Relaxed crystal structures

NiGa2Te4 (P-3m1), relaxed in r2SCAN+rVV10:
{"group": "P-3m1", "cell": {"a": 4.066, "c": 13.791}, "sites": [["Ni", "1a", 0, 0, 0], ["Ga", "2d", "1/3", "2/3", 0.282], ["Te", "2d", "1/3", "2/3", 0.0954], ["Te", "2d", "1/3", "2/3", 0.627]]}

NiAl2Se4 (P-3m1), relaxed in r2SCAN+rVV10:
{"group": "P-3m1", "cell": {"a": 3.785, "c": 12.711}, "sites": [["Ni", "1a", 0, 0, 0], ["Al", "2d", "1/3", "2/3", 0.2813], ["Se", "2d", "1/3", "2/3", 0.0994], ["Se", "2d", "1/3", "2/3", 0.6324]]}

NiIn2Se4 (P-3m1), relaxed in r2SCAN+rVV10:
{"group": "P-3m1", "cell": {"a": 3.948, "c": 13.181}, "sites": [["Ni", "1a", 0, 0, 0], ["In", "2d", "1/3", "2/3", 0.2823], ["Se", "2d", "1/3", "2/3", 0.0906], ["Se", "2d", "1/3", "2/3", 0.6201]]}

NiAl2S4 (P-3m1), relaxed in r2SCAN+U+rVV10:
{"group": "P-3m1", "cell": {"a": 3.619, "c": 12.032}, "sites": [["Ni", "1a", 0, 0, 0], ["Al", "2d", "1/3", "2/3", 0.2828], ["S", "2d", "1/3", "2/3", 0.1028], ["S", "2d", "1/3", "2/3", 0.6354]]}

CaGa2Se4 (P-3m1), relaxed in r2SCAN+rVV10:
{"group": "P-3m1", "cell": {"a": 3.966, "c": 13.235}, "sites": [["Ca", "1a", 0, 0, 0], ["Ga", "2d", "1/3", "2/3", 0.2992], ["Se", "2d", "1/3", "2/3", 0.1259], ["Se", "2d", "1/3", "2/3", 0.6222]]}
